Relaxed surfaces of SrO2 (P63/mmc)

Miller indices refer to the conventional cell with roughly a = 3.9 Å, c = 7.3 Å. A slab's termination, or an adsorbate's site, needn't be the most stable one. Unless it was free, the lattice is the bulk crystal's, which may come from another functional.

A (11-23) slab (28 O and 14 Sr atoms), relaxed in r2SCAN with the first 18 atoms held:
42
Lattice="6.6855 0 0 3.3428 9.6468 0 0 0 25.5573" pbc="T T F"
O 1.114 0.557 10.787
Sr 6.686 3.855 10.849
O 5.571 7.153 10.911
O 2.229 4.802 11.559
Sr 3.343 8.099 11.621
O 1.114 1.75 11.683
O 7.8 9.046 12.331
Sr 3.343 2.697 12.393
O 2.229 5.995 12.454
O 5.571 3.643 13.103
O 4.457 0.592 13.226
Sr 6.686 6.941 13.165
Sr 6.686 1.539 13.936
O 4.457 7.888 13.875
O 5.571 4.836 13.998
O 2.229 2.485 14.647
Sr 3.343 5.783 14.708
O 4.457 9.081 14.77
O 5.703 9.131 8.308
Sr 0.423 0.794 8.487
O 7.54 4.619 8.554
Sr 6.749 7.051 8.678
O 1.394 3.296 8.753
O 5.241 2.163 9.304
Sr 3.199 4.905 9.322
O 9.156 7.198 9.301
O 8.786 8.602 9.3
Sr 3.579 0.389 10.083
O 4.341 2.797 10.257
O 5.273 5.869 10.271
O 1.93 3.769 15.286
O 7.684 6.841 15.3
Sr 6.922 9.249 15.474
Sr 6.542 4.733 16.235
O 5.443 1.036 16.257
O 5.813 2.44 16.256
O 8.584 7.475 16.253
O 4.737 6.342 16.805
Sr 3.406 2.587 16.879
O 4.198 5.019 17.003
Sr 3.766 8.844 17.071
O 2.36 0.507 17.25
